Cu2SnSiH12 (P-1)

This crystal was modelled from CuSiF6 (P-1; itself a constructed crystal) by replacing 50% of the Si by Sn in an ordered pattern, then replacing F by H.

r2SCAN: meta-GGA DFT (VASP), gave the structure
PBEsol: plane-wave DFT (VASP), relaxed for itself
SevenNet-0: machine-learned potential, relaxed for itself

Computing times, on virtual CPUs of a shared Intel Xeon server
Method | k-points | One run
r2SCAN (VASP) | 6×6×4 | 2.9 min on 6 CPUs
PBEsol (VASP) | 6×6×4 | 4.2 min on 2 CPUs
HSE06 (VASP) | 3×3×2 | 2.1 min on 4 CPUs
SevenNet-0 | n/a | under 1 s on 1 CPU
One run is the wall time to compute the 16-atom cell from scratch, at fixed geometry with those k-points, plus any analysis of its bands, orbitals and charges, which differs between methods.

The density of states is a broadened average over interpolated bands, and can be 20% or more from the value at the Fermi level itself.

The crystal is triclinic (P-1). Its primitive cell in fractional coordinates:
a, b, c = 4.688, 4.727, 6.775 Å; α, β, γ = 88.94°, 90.28°, 90.03°
H 0.7063 0.8338 0.971
H 0.2451 0.2453 0.4843
H 0.2937 0.1662 0.029
H 0.7549 0.7547 0.5157
H 0.442 0.4923 0.7329
H 0.9686 0.005 0.2647
H 0.558 0.5077 0.2671
H 0.0314 0.995 0.7353
H 0.1668 0.7075 0.029
H 0.755 0.2443 0.5154
H 0.8332 0.2925 0.971
H 0.245 0.7557 0.4846
Sn 0.5 0.5 0
Si 0 0 0.5
Cu 0 0 0
Cu 0.5 0.5 0.5

At 0 K, SevenNet-0 finds no imaginary vibration in a supercell of 64 atoms. In r2SCAN it is unstable against its elements.

Property | Method and value
Formation energy (eV/atom) | r2SCAN gives 0.307, PBEsol gives 0.265, SevenNet-0 gives 0.147
Volume per atom (Å³) | r2SCAN gives 9.38, PBEsol gives 9.43, SevenNet-0 gives 8.58
Bulk modulus (GPa) | SevenNet-0 gives 45
Density of states within 0.4 eV of E_F (states/eV per atom) | r2SCAN gives 0.12, PBEsol gives 0.12

It has no band gap in r2SCAN, and the states at the Fermi level are mainly Cu d and H s.